Relaxed structures from a DFT study of a free-standing 0.61 nm diameter [110] nanowire of Al3Ti (I4/mmm); D022 structure, 10 atoms per repeat

They can include metastable forms, forms that only their symmetry keeps from distorting, and reference structures, such as a clean host or a free molecule. Many lattices were held, and may come from another functional.

A wire (7 Al and 3 Ti atoms), relaxed in PBEsol:
10
Lattice="5.4055 0 0 0 16.7 0 0 -8.35 14.4626" pbc="T F F"
Al 2.703 4.175 6.184
Ti 2.703 1.578 6.406
Ti 2.703 6.772 6.406
Ti 0 4.175 6.503
Al 0 1.306 6.751
Al 0 7.044 6.751
Al 1.425 2.834 8.328
Al 3.98 2.834 8.328
Al 1.425 5.516 8.328
Al 3.98 5.516 8.328

A wire (7 Al and 3 Ti atoms), relaxed in r2SCAN:
10
Lattice="5.4055 0 0 0 16.7 0 0 -8.35 14.4626" pbc="T F F"
Al 2.703 4.175 6.186
Ti 2.703 1.571 6.39
Ti 2.703 6.779 6.389
Ti 0 4.175 6.471
Al 0 1.308 6.78
Al 0 7.042 6.78
Al 1.429 2.842 8.329
Al 3.977 2.842 8.329
Al 1.429 5.508 8.329
Al 3.977 5.508 8.329

A wire (7 Al and 3 Ti atoms, net moment 4.2 μB), relaxed in r2SCAN:
10
Lattice="5.4055 0 0 0 16.7 0 0 -8.35 14.4626" pbc="T F F"
Al 2.703 4.175 6.228
Ti 2.703 1.507 6.43
Ti 2.703 6.843 6.43
Ti 0 4.175 6.505
Al 0 1.324 6.661
Al 0 7.026 6.661
Al 1.415 2.814 8.349
Al 3.991 2.814 8.349
Al 1.415 5.536 8.349
Al 3.991 5.536 8.349
